Relaxed structures from a DFT study of the etch step (*Si)2GeCl2 + HCl(g) → (*Si)GeCl3 + *SiH (HCl breaking the Ge-Si back bond; once the site has reacted with 1 Cl2; Ge in place of the reacting Si atom) on Si(100)-(2×1), with one Cl on each dimer atom

They can include metastable forms and reference structures, such as a clean host or a free molecule. Learned potentials proposed many of the starting structures, and made any amorphous part.

A slab (Cl11GeH17Si55), relaxed in r2SCAN+rVV10 with the first 32 atoms held:
84
Lattice="10.8715 0 0 0 10.8715 0 0 0 27.5" pbc="T T F"
H 0.805 0.805 6.004
H 6.24 0.804 6
H 1.913 1.913 6.004
H 7.35 1.914 6
H 3.523 3.523 6.004
H 8.958 3.522 6
H 4.63 4.63 6.004
H 10.068 4.632 6
H 0.804 6.24 6
H 6.241 6.241 6.004
H 1.914 7.35 6
H 7.348 7.348 6.004
H 3.522 8.958 6
H 8.959 8.959 6.004
H 4.632 10.068 6
H 10.066 10.066 6.004
Si 0 0 6.927
Si 5.436 0 6.927
Si 2.718 2.718 6.927
Si 8.154 2.718 6.927
Si 0 5.436 6.927
Si 5.436 5.436 6.927
Si 2.718 8.154 6.927
Si 8.154 8.154 6.927
Si 4.077 1.359 8.286
Si 9.513 1.359 8.286
Si 1.359 4.077 8.286
Si 6.795 4.077 8.286
Si 4.077 6.795 8.286
Si 9.513 6.795 8.286
Si 1.359 9.513 8.286
Si 6.795 9.513 8.286
Si 8.139 0.012 9.641
Si 0.002 2.721 9.631
Si 5.452 2.692 9.649
Si 8.16 5.421 9.637
Si 2.694 5.464 9.635
Si 0.025 8.131 9.646
Si 5.41 8.171 9.635
Si 2.732 0.003 9.667
Si 4.06 4.082 10.919
Si 6.773 6.795 10.932
Si 9.526 9.516 10.93
Si 1.367 1.394 10.992
Si 9.516 4.053 11.009
Si 6.79 1.336 11.069
Si 1.379 6.802 11.078
Si 4.077 9.502 11.065
Si 8.124 8.176 12.233
Si 2.697 2.833 12.334
Si 5.424 5.4 12.255
Si 0.037 10.838 12.281
Si 8.212 2.672 12.409
Si 10.836 5.425 12.395
Si 2.752 8.148 12.497
Si 5.426 10.851 12.474
Si 6.827 4.119 13.617
Si 9.434 6.837 13.631
Si 9.594 1.263 13.726
Si 3.976 1.42 13.694
Si 1.307 4.116 13.811
Si 4.243 6.751 13.768
Si 1.329 9.544 13.803
Si 6.88 9.465 13.771
Si 5.449 2.766 14.907
Si 7.71 5.878 14.898
Si 10.346 8.573 14.89
Si 2.201 0.547 14.977
Si 0.455 2.228 14.977
Si 6.054 7.628 14.984
Si 8.73 10.315 14.966
Ge 2.6 5.713 15.221
Cl 2.52 7.92 15.901
Cl 6.542 1.516 16.09
Cl 4.574 3.976 16.334
Cl 8.169 5.218 16.79
Cl 10.442 7.863 16.831
Cl 2.77 0.23 16.928
Cl 10.686 2.524 16.902
Cl 5.725 8.051 16.965
Cl 8.609 10.512 17.025
Cl 1.928 5.153 17.219
H 8.469 8.041 18.556
Cl 8.133 7.905 19.788

A slab (Cl11GeH17Si55), relaxed in r2SCAN+rVV10 with the first 32 atoms held:
84
Lattice="10.8715 0 0 0 10.8715 0 0 0 27.5" pbc="T T F"
H 0.805 0.805 6.004
H 6.24 0.804 6
H 1.913 1.913 6.004
H 7.35 1.914 6
H 3.523 3.523 6.004
H 8.958 3.522 6
H 4.63 4.63 6.004
H 10.068 4.632 6
H 0.804 6.24 6
H 6.241 6.241 6.004
H 1.914 7.35 6
H 7.348 7.348 6.004
H 3.522 8.958 6
H 8.959 8.959 6.004
H 4.632 10.068 6
H 10.066 10.066 6.004
Si 0 0 6.927
Si 5.436 0 6.927
Si 2.718 2.718 6.927
Si 8.154 2.718 6.927
Si 0 5.436 6.927
Si 5.436 5.436 6.927
Si 2.718 8.154 6.927
Si 8.154 8.154 6.927
Si 4.077 1.359 8.286
Si 9.513 1.359 8.286
Si 1.359 4.077 8.286
Si 6.795 4.077 8.286
Si 4.077 6.795 8.286
Si 9.513 6.795 8.286
Si 1.359 9.513 8.286
Si 6.795 9.513 8.286
Si 2.725 0.004 9.622
Si 8.131 0.025 9.639
Si 5.459 2.707 9.647
Si 2.695 5.446 9.642
Si 0.023 8.128 9.639
Si 5.433 8.147 9.626
Si 10.847 2.743 9.664
Si 8.176 5.412 9.664
Si 4.076 4.082 10.939
Si 9.512 9.511 10.908
Si 1.365 1.368 10.952
Si 6.79 6.783 10.964
Si 4.083 9.518 10.973
Si 6.812 1.383 11.072
Si 9.504 4.072 11.123
Si 1.346 6.767 11.069
Si 10.821 0.031 12.241
Si 8.207 8.123 12.25
Si 2.797 2.671 12.285
Si 5.36 5.476 12.303
Si 2.678 8.235 12.349
Si 5.48 10.798 12.363
Si 8.091 2.763 12.547
Si 0.044 5.393 12.531
Si 4.047 1.214 13.669
Si 4.145 6.996 13.659
Si 1.227 9.545 13.652
Si 6.934 9.482 13.669
Si 9.576 1.342 13.767
Si 1.519 3.935 13.777
Si 6.573 4.171 13.822
Si 9.443 6.8 13.773
Si 2.213 0.362 14.905
Si 5.972 7.789 14.937
Si 10.348 8.64 14.931
Si 8.701 10.369 14.938
Si 0.566 2.144 14.986
Ge 2.939 5.483 15.034
Si 7.583 5.972 14.988
Si 5.207 2.646 15.096
Cl 6.714 2.033 16.32
Cl 3.613 2.705 16.475
Cl 4.64 5.466 16.508
Cl 1.401 5.969 16.467
Cl 5.553 8.58 16.785
Cl 2.65 10.474 16.765
Cl 0.063 2.569 16.933
Cl 8.137 5.547 16.922
Cl 10.713 8.469 16.945
Cl 8.401 10.562 16.964
H 2.139 4.789 18.519
Cl 2.39 4.19 19.627

A slab (Cl11GeH17Si55), relaxed in r2SCAN+rVV10 with the first 32 atoms held:
84
Lattice="10.8715 0 0 0 10.8715 0 0 0 27.5" pbc="T T F"
H 0.805 0.805 6.004
H 6.24 0.804 6
H 1.913 1.913 6.004
H 7.35 1.914 6
H 3.523 3.523 6.004
H 8.958 3.522 6
H 4.63 4.63 6.004
H 10.068 4.632 6
H 0.804 6.24 6
H 6.241 6.241 6.004
H 1.914 7.35 6
H 7.348 7.348 6.004
H 3.522 8.958 6
H 8.959 8.959 6.004
H 4.632 10.068 6
H 10.066 10.066 6.004
Si 0 0 6.927
Si 5.436 0 6.927
Si 2.718 2.718 6.927
Si 8.154 2.718 6.927
Si 0 5.436 6.927
Si 5.436 5.436 6.927
Si 2.718 8.154 6.927
Si 8.154 8.154 6.927
Si 4.077 1.359 8.286
Si 9.513 1.359 8.286
Si 1.359 4.077 8.286
Si 6.795 4.077 8.286
Si 4.077 6.795 8.286
Si 9.513 6.795 8.286
Si 1.359 9.513 8.286
Si 6.795 9.513 8.286
Si 2.725 0.004 9.621
Si 8.131 0.025 9.638
Si 5.459 2.709 9.648
Si 2.695 5.447 9.641
Si 0.024 8.127 9.638
Si 5.434 8.145 9.627
Si 10.845 2.744 9.662
Si 8.173 5.412 9.667
Si 1.364 1.369 10.948
Si 4.076 4.084 10.941
Si 9.511 9.509 10.906
Si 6.786 6.78 10.971
Si 4.087 9.519 10.972
Si 6.813 1.384 11.072
Si 9.504 4.072 11.122
Si 1.347 6.766 11.068
Si 10.82 0.032 12.234
Si 2.792 2.675 12.282
Si 5.352 5.476 12.316
Si 8.208 8.123 12.25
Si 2.683 8.234 12.344
Si 5.484 10.799 12.365
Si 8.092 2.761 12.547
Si 0.045 5.39 12.528
Si 1.231 9.545 13.639
Si 4.045 1.219 13.661
Si 4.134 6.998 13.675
Si 6.937 9.481 13.672
Si 9.579 1.338 13.765
Si 1.521 3.938 13.78
Si 6.576 4.168 13.828
Si 9.447 6.797 13.77
Si 2.216 0.361 14.894
Si 5.974 7.788 14.939
Si 10.361 8.635 14.922
Si 8.712 10.362 14.938
Si 0.569 2.141 14.981
Si 7.587 5.973 14.986
Si 5.203 2.644 15.096
Ge 2.918 5.491 15.057
Cl 6.698 1.985 16.312
Cl 3.609 2.714 16.477
Cl 4.655 5.471 16.497
Cl 1.391 5.885 16.514
Cl 2.67 10.462 16.746
Cl 5.575 8.578 16.793
Cl 0.053 2.538 16.932
Cl 8.144 5.548 16.922
Cl 10.762 8.459 16.925
Cl 8.433 10.553 16.971
Cl 2.769 7.614 19.222
H 3.219 8.352 20.167

A slab (Cl11GeH17Si55), relaxed in r2SCAN+rVV10 with the first 32 atoms held:
84
Lattice="10.8715 0 0 0 10.8715 0 0 0 27.5" pbc="T T F"
H 0.805 0.805 6.004
H 6.24 0.804 6
H 1.913 1.913 6.004
H 7.35 1.914 6
H 3.523 3.523 6.004
H 8.958 3.522 6
H 4.63 4.63 6.004
H 10.068 4.632 6
H 0.804 6.24 6
H 6.241 6.241 6.004
H 1.914 7.35 6
H 7.348 7.348 6.004
H 3.522 8.958 6
H 8.959 8.959 6.004
H 4.632 10.068 6
H 10.066 10.066 6.004
Si 0 0 6.927
Si 5.436 0 6.927
Si 2.718 2.718 6.927
Si 8.154 2.718 6.927
Si 0 5.436 6.927
Si 5.436 5.436 6.927
Si 2.718 8.154 6.927
Si 8.154 8.154 6.927
Si 4.077 1.359 8.286
Si 9.513 1.359 8.286
Si 1.359 4.077 8.286
Si 6.795 4.077 8.286
Si 4.077 6.795 8.286
Si 9.513 6.795 8.286
Si 1.359 9.513 8.286
Si 6.795 9.513 8.286
Si 2.725 0.004 9.622
Si 8.132 0.025 9.638
Si 5.46 2.708 9.647
Si 2.695 5.447 9.641
Si 0.023 8.128 9.639
Si 5.433 8.146 9.626
Si 10.846 2.743 9.662
Si 8.174 5.412 9.666
Si 4.076 4.084 10.94
Si 9.511 9.511 10.907
Si 1.364 1.369 10.95
Si 6.788 6.783 10.967
Si 4.086 9.517 10.972
Si 6.813 1.382 11.072
Si 9.505 4.071 11.122
Si 1.347 6.766 11.068
Si 10.82 0.033 12.237
Si 2.794 2.675 12.284
Si 5.357 5.476 12.309
Si 8.205 8.125 12.25
Si 2.681 8.234 12.347
Si 5.481 10.798 12.364
Si 8.092 2.761 12.546
Si 0.044 5.393 12.529
Si 1.229 9.545 13.645
Si 4.044 1.214 13.663
Si 4.143 6.999 13.668
Si 6.936 9.483 13.674
Si 9.578 1.34 13.767
Si 1.518 3.937 13.78
Si 6.577 4.168 13.823
Si 9.443 6.798 13.769
Si 2.214 0.36 14.901
Si 5.975 7.788 14.941
Si 10.353 8.637 14.923
Si 8.707 10.368 14.939
Si 0.568 2.142 14.987
Ge 2.936 5.485 15.046
Si 7.586 5.971 14.987
Si 5.207 2.642 15.092
Cl 6.705 2 16.311
Cl 3.611 2.701 16.471
Cl 4.663 5.456 16.496
Cl 1.422 5.928 16.515
Cl 5.565 8.572 16.795
Cl 2.66 10.469 16.756
Cl 0.067 2.555 16.937
Cl 8.147 5.543 16.919
Cl 10.733 8.453 16.93
Cl 8.425 10.558 16.97
H 2.247 4.726 18.539
Cl 2.472 4.169 19.674

A slab (Cl11GeH17Si55), relaxed in r2SCAN+rVV10 with the first 32 atoms held:
84
Lattice="10.8715 0 0 0 10.8715 0 0 0 27.5" pbc="T T F"
H 0.805 0.805 6.004
H 6.24 0.804 6
H 1.913 1.913 6.004
H 7.35 1.914 6
H 3.523 3.523 6.004
H 8.958 3.522 6
H 4.63 4.63 6.004
H 10.068 4.632 6
H 0.804 6.24 6
H 6.241 6.241 6.004
H 1.914 7.35 6
H 7.348 7.348 6.004
H 3.522 8.958 6
H 8.959 8.959 6.004
H 4.632 10.068 6
H 10.066 10.066 6.004
Si 0 0 6.927
Si 5.436 0 6.927
Si 2.718 2.718 6.927
Si 8.154 2.718 6.927
Si 0 5.436 6.927
Si 5.436 5.436 6.927
Si 2.718 8.154 6.927
Si 8.154 8.154 6.927
Si 4.077 1.359 8.286
Si 9.513 1.359 8.286
Si 1.359 4.077 8.286
Si 6.795 4.077 8.286
Si 4.077 6.795 8.286
Si 9.513 6.795 8.286
Si 1.359 9.513 8.286
Si 6.795 9.513 8.286
Si 8.144 0.018 9.643
Si 5.453 2.717 9.646
Si 10.852 2.729 9.631
Si 2.696 5.474 9.649
Si 0.045 8.133 9.64
Si 5.418 8.149 9.645
Si 2.75 10.829 9.637
Si 8.129 5.436 9.651
Si 1.357 1.326 10.899
Si 4.073 4.104 10.94
Si 9.542 9.507 10.914
Si 9.484 4.081 11.015
Si 6.742 6.787 11.007
Si 6.79 1.363 11.052
Si 1.39 6.826 11.102
Si 4.076 9.461 11.067
Si 2.711 2.701 12.185
Si 8.185 8.161 12.236
Si 0.035 10.847 12.262
Si 8.153 2.731 12.432
Si 5.351 5.433 12.398
Si 10.834 5.444 12.372
Si 5.452 10.82 12.402
Si 2.739 8.181 12.584
Si 3.995 1.338 13.597
Si 1.396 4.052 13.563
Si 9.626 1.354 13.663
Si 6.766 4.146 13.74
Si 9.484 6.851 13.695
Si 6.98 9.55 13.689
Si 1.321 9.617 13.843
Si 4.236 6.883 13.955
H 2.424 4.975 14.098
Si 0.498 2.335 14.876
Si 5.306 2.724 14.899
Si 10.355 8.645 14.94
Si 8.784 10.444 14.928
Si 2.194 0.646 14.965
Si 7.723 5.933 14.95
Si 6.187 7.793 14.971
Cl 3.841 3.62 16.031
Ge 3.251 6.483 16.181
Cl 6.351 1.624 16.253
Cl 1.34 5.555 16.54
Cl 2.851 8.573 16.533
Cl 10.715 2.747 16.777
Cl 8.165 5.364 16.874
Cl 10.464 8.181 16.933
Cl 6.174 8.527 16.892
Cl 8.721 10.837 16.95
Cl 2.645 0.629 16.977
Cl 4.387 6.013 17.951

A slab (Cl11GeH17Si55), relaxed in r2SCAN+rVV10 with the first 32 atoms held:
84
Lattice="10.8715 0 0 0 10.8715 0 0 0 27.5" pbc="T T F"
H 0.805 0.805 6.004
H 6.24 0.804 6
H 1.913 1.913 6.004
H 7.35 1.914 6
H 3.523 3.523 6.004
H 8.958 3.522 6
H 4.63 4.63 6.004
H 10.068 4.632 6
H 0.804 6.24 6
H 6.241 6.241 6.004
H 7.348 7.348 6.004
H 1.914 7.35 6
H 3.522 8.958 6
H 8.959 8.959 6.004
H 4.632 10.068 6
H 10.066 10.066 6.004
Si 0 0 6.927
Si 5.436 0 6.927
Si 2.718 2.718 6.927
Si 8.154 2.718 6.927
Si 0 5.436 6.927
Si 5.436 5.436 6.927
Si 2.718 8.154 6.927
Si 8.154 8.154 6.927
Si 4.077 1.359 8.286
Si 9.513 1.359 8.286
Si 1.359 4.077 8.286
Si 6.795 4.077 8.286
Si 4.077 6.795 8.286
Si 9.513 6.795 8.286
Si 1.359 9.513 8.286
Si 6.795 9.513 8.286
Si 8.136 0.01 9.643
Si 0.005 2.736 9.645
Si 5.437 2.701 9.646
Si 8.197 5.404 9.636
Si 2.679 5.458 9.649
Si 0.021 8.11 9.64
Si 5.424 8.174 9.631
Si 2.718 0.025 9.652
Si 4.05 4.081 10.94
Si 6.829 6.798 10.898
Si 9.519 9.485 10.914
Si 1.367 1.412 11.008
Si 4.072 9.541 11.016
Si 6.791 1.364 11.052
Si 9.564 4.077 11.067
Si 1.327 6.764 11.102
Si 5.453 5.444 12.183
Si 10.864 10.841 12.238
Si 8.179 8.12 12.262
Si 5.423 0.001 12.432
Si 8.205 2.702 12.402
Si 2.722 2.803 12.399
Si 2.709 8.192 12.373
Si 10.844 5.414 12.584
Si 6.815 4.161 13.596
Si 4.101 6.757 13.562
Si 9.474 1.174 13.69
Si 4.009 1.388 13.742
Si 6.799 9.399 13.662
Si 1.303 9.542 13.697
Si 9.408 6.833 13.843
Si 1.271 3.918 13.954
H 3.18 5.724 14.094
Si 5.43 2.851 14.9
Si 5.817 7.655 14.875
Si 10.378 8.672 14.941
Si 8.579 10.242 14.929
Si 2.222 0.431 14.952
Si 0.361 1.967 14.971
Si 7.507 5.962 14.964
Cl 4.53 4.313 16.032
Ge 1.669 4.908 16.177
Cl 6.538 1.814 16.254
Cl 10.449 5.303 16.527
Cl 2.594 6.821 16.528
Cl 5.404 8.311 16.776
Cl 10.504 1.978 16.894
Cl 10.839 8.561 16.935
Cl 2.789 10.861 16.875
Cl 7.522 5.511 16.976
Cl 8.186 10.307 16.95
Cl 2.139 3.781 17.953
